Relaxed structures: P63mc InN(11-20) on P3121 BaZnO2(01-12)

2 cells of InN(11-20) on 1 of BaZnO2(01-12), with [0001] along [2-1-10]; the film is strained by +2.4% and −0.8% in the plane and −0.5% along its normal. The learned potential PET-MAD placed the film on the substrate, for up to three pairs of terminations. DFT then relaxed up to 6 Å on each side of the interface, with the rest of the substrate held and the rest of the film rigid, and the same atoms of each slab alone.

The interface (21 Ba, 52 In, 52 N, 42 O and 21 Zn atoms), relaxed in r2SCAN+rVV10:
188
Lattice="5.8628 0 0 0 12.1664 0 0 0 56" pbc="T T F"
O 5.494 4.646 7.394
O 2.184 8.601 7.715
Ba 0.951 2.705 8.182
Ba 0.938 6.504 8.293
O 4.271 2.102 8.483
Zn 3.776 8.876 8.474
Ba 0.9 10.531 8.524
Zn 4.161 4.153 8.56
Zn 3.622 0.426 8.708
O 4.136 10.837 8.677
O 2.493 4.559 9.381
O 5.131 8.227 9.561
O 1.939 0.644 9.764
O 5.36 4.191 10.401
Zn 1.229 4.691 10.957
O 1.283 10.137 11.095
Ba 3.809 2.365 11.2
Ba 3.975 6.27 11.188
Zn 0.51 8.388 11.164
O 1.332 6.688 11.3
Ba 3.903 10.457 11.321
Zn 1.193 12.135 11.394
O 5.353 0.359 12.163
O 2.119 3.97 12.499
O 5.044 8.648 12.697
O 2.423 0.03 13.031
Zn 4.147 0.458 13.754
O 4.259 5.894 13.847
Ba 1.014 6.25 13.946
Ba 1.014 2.089 14.016
Zn 3.432 4.169 13.981
Ba 0.904 10.252 13.981
O 4.259 2.444 14.114
Zn 4.147 7.881 14.208
O 2.423 8.308 14.93
O 5.044 11.857 15.265
O 2.112 4.41 15.493
O 5.354 7.959 15.828
O 1.328 1.656 16.644
Zn 1.215 8.387 16.55
Ba 3.945 2.012 16.742
Ba 3.836 6.015 16.777
Ba 3.945 10.017 16.812
Zn 0.501 12.098 16.777
O 1.328 10.373 16.911
Zn 1.215 3.643 17.005
O 5.354 4.071 17.727
O 2.112 7.619 18.061
O 5.044 0.172 18.29
O 2.423 3.721 18.624
Zn 4.147 4.149 19.347
O 4.259 9.585 19.44
Ba 1.014 9.941 19.539
Ba 0.904 1.777 19.574
Ba 1.014 5.78 19.609
Zn 3.432 7.86 19.574
O 4.259 6.135 19.707
Zn 4.147 11.572 19.801
O 2.423 11.999 20.523
O 5.044 3.382 20.858
O 2.143 8.093 20.997
O 5.346 11.711 21.458
Zn 1.214 0.001 22.137
O 1.254 5.413 22.222
Zn 0.499 3.655 22.314
Ba 3.598 9.753 22.34
O 1.411 1.977 22.438
Ba 3.962 5.909 22.385
Zn 1.13 7.455 22.444
Ba 4.008 1.551 22.551
O 5.288 8.062 22.848
O 2.124 11.606 23.762
O 5.201 3.614 24.022
O 2.356 7.585 24.001
Ba 1.002 5.619 24.866
Ba 0.296 9.505 24.968
Ba 1.122 1.624 25.065
O 4.918 0.156 25.316
Zn 3.195 11.457 25.362
Zn 3.234 7.748 25.73
O 2.593 3.62 25.774
Zn 4.464 3.703 25.789
O 5.099 7.193 25.832
O 2.799 9.634 25.966
N 2.7 0.156 27.342
N 5.585 4.189 27.352
N 2.641 6.37 27.388
In 4.856 12.141 27.512
In 1.921 4.331 27.638
In 4.801 6.231 27.649
N 5.751 10.228 27.585
In 1.983 10.342 27.798
In 1.986 1.158 29.127
N 5.655 1.167 29.145
N 2.712 3.197 29.242
In 4.895 3.176 29.173
In 1.974 7.253 29.24
N 5.668 7.21 29.322
In 4.955 9.252 29.271
N 2.795 9.228 29.4
N 2.733 0.188 30.947
In 4.929 0.16 30.969
In 1.967 4.179 31.027
N 5.647 4.156 30.966
N 2.719 6.199 31
In 4.898 6.189 31.044
N 5.676 10.302 31.042
In 1.987 10.317 31.066
In 1.992 1.143 32.763
N 5.669 1.143 32.761
N 2.737 3.173 32.762
In 4.922 3.173 32.761
In 1.992 7.226 32.763
N 5.669 7.226 32.761
N 2.737 9.257 32.762
In 4.922 9.256 32.761
N 2.737 0.132 34.524
In 4.922 0.131 34.523
In 1.992 4.185 34.524
N 5.669 4.184 34.523
N 2.737 6.215 34.524
In 4.922 6.214 34.523
In 1.992 10.268 34.524
N 5.669 10.267 34.523
In 1.992 1.143 36.286
N 5.669 1.143 36.285
N 2.737 3.173 36.286
In 4.922 3.173 36.285
In 1.992 7.226 36.286
N 5.669 7.226 36.285
N 2.737 9.257 36.286
In 4.922 9.256 36.285
N 2.737 0.132 38.048
In 4.922 0.131 38.047
In 1.992 4.185 38.048
N 5.669 4.184 38.047
N 2.737 6.215 38.048
In 4.922 6.214 38.047
In 1.992 10.268 38.048
N 5.669 10.267 38.047
In 1.992 1.143 39.809
N 5.669 1.143 39.808
N 2.737 3.173 39.809
In 4.922 3.173 39.808
In 1.992 7.226 39.809
N 5.669 7.226 39.808
N 2.737 9.257 39.809
In 4.922 9.256 39.808
N 2.737 0.132 41.571
In 4.922 0.131 41.57
In 1.992 4.185 41.571
N 5.669 4.184 41.57
N 2.737 6.215 41.571
In 4.922 6.214 41.57
In 1.992 10.268 41.571
N 5.669 10.267 41.57
In 1.992 1.143 43.333
N 5.669 1.143 43.332
N 2.737 3.173 43.333
In 4.922 3.173 43.332
In 1.992 7.226 43.333
N 5.669 7.226 43.332
N 2.737 9.257 43.333
In 4.922 9.256 43.332
N 2.728 0.143 45.102
In 4.915 0.12 45.063
In 1.984 4.195 45.064
N 5.659 4.172 45.102
N 2.728 6.226 45.102
In 4.915 6.203 45.063
In 1.984 10.278 45.064
N 5.659 10.255 45.102
N 5.673 1.13 46.853
In 1.991 1.175 46.892
In 4.922 3.139 46.894
N 2.742 3.185 46.854
N 5.673 7.213 46.853
In 1.991 7.258 46.892
In 4.922 9.223 46.894
N 2.742 9.268 46.854
In 1.848 4.393 48.381
In 4.778 6.002 48.377
In 1.848 10.476 48.381
In 4.778 12.085 48.377
N 2.751 0.165 48.62
N 5.682 4.148 48.623
N 2.751 6.248 48.62
N 5.682 10.231 48.623

The strained slab of P63mc InN(11-20) alone (52 In and 52 N atoms), relaxed in r2SCAN+rVV10:
104
Lattice="5.8628 0 0 0 12.1664 0 0 0 34.56" pbc="T T F"
N 2.745 0.168 6.706
N 5.676 4.16 6.704
N 2.745 6.251 6.705
N 5.676 10.243 6.704
In 1.851 4.386 6.929
In 4.783 6.024 6.93
In 1.851 10.47 6.929
In 4.783 12.107 6.93
In 1.994 1.175 8.437
In 4.925 3.153 8.436
In 1.994 7.258 8.436
In 4.925 9.236 8.435
N 5.678 1.142 8.473
N 2.746 3.186 8.473
N 5.678 7.225 8.473
N 2.747 9.269 8.473
N 2.736 0.15 10.233
N 5.668 4.179 10.232
N 2.736 6.233 10.233
N 5.668 10.262 10.232
In 4.922 0.128 10.254
In 1.99 4.201 10.255
In 4.922 6.211 10.254
In 1.99 10.284 10.255
N 5.675 1.15 11.994
In 1.999 1.15 11.995
N 2.744 3.18 11.995
In 4.929 3.18 11.994
In 1.999 7.234 11.995
N 5.675 7.233 11.994
N 2.744 9.264 11.995
In 4.929 9.263 11.994
N 2.744 0.139 13.757
In 4.929 0.138 13.756
In 1.999 4.192 13.757
N 5.675 4.191 13.756
N 2.744 6.222 13.757
In 4.929 6.221 13.756
In 1.999 10.275 13.757
N 5.675 10.274 13.756
N 5.675 1.15 15.518
In 1.999 1.15 15.519
N 2.744 3.18 15.519
In 4.929 3.18 15.518
In 1.999 7.234 15.519
N 5.675 7.233 15.518
N 2.744 9.264 15.519
In 4.929 9.263 15.518
N 2.744 0.139 17.28
In 4.929 0.138 17.279
In 1.999 4.192 17.28
N 5.675 4.191 17.279
N 2.744 6.222 17.28
In 4.929 6.221 17.279
In 1.999 10.275 17.28
N 5.675 10.274 17.279
N 5.675 1.15 19.041
In 1.999 1.15 19.042
N 2.744 3.18 19.042
In 4.929 3.18 19.041
In 1.999 7.234 19.042
N 5.675 7.233 19.041
N 2.744 9.264 19.042
In 4.929 9.263 19.041
N 2.744 0.139 20.804
In 4.929 0.138 20.803
In 1.999 4.192 20.804
N 5.675 4.191 20.803
N 2.744 6.222 20.804
In 4.929 6.221 20.803
In 1.999 10.275 20.804
N 5.675 10.274 20.803
N 5.675 1.15 22.565
In 1.999 1.15 22.566
N 2.744 3.18 22.566
In 4.929 3.18 22.565
In 1.999 7.234 22.566
N 5.675 7.233 22.565
N 2.744 9.264 22.566
In 4.929 9.263 22.565
In 4.921 0.127 24.295
N 2.734 0.15 24.334
In 1.99 4.202 24.297
N 5.666 4.179 24.334
N 2.734 6.233 24.334
In 4.921 6.21 24.295
In 1.99 10.285 24.297
N 5.666 10.262 24.334
N 5.679 1.137 26.086
In 1.998 1.182 26.125
In 4.929 3.146 26.126
N 2.748 3.192 26.087
N 5.679 7.22 26.086
In 1.998 7.265 26.125
In 4.929 9.229 26.126
N 2.748 9.275 26.087
In 1.855 4.4 27.614
In 4.785 6.009 27.61
In 1.855 10.483 27.614
In 4.785 12.092 27.61
N 2.757 0.172 27.853
N 5.689 4.155 27.856
N 2.757 6.255 27.853
N 5.689 10.238 27.856
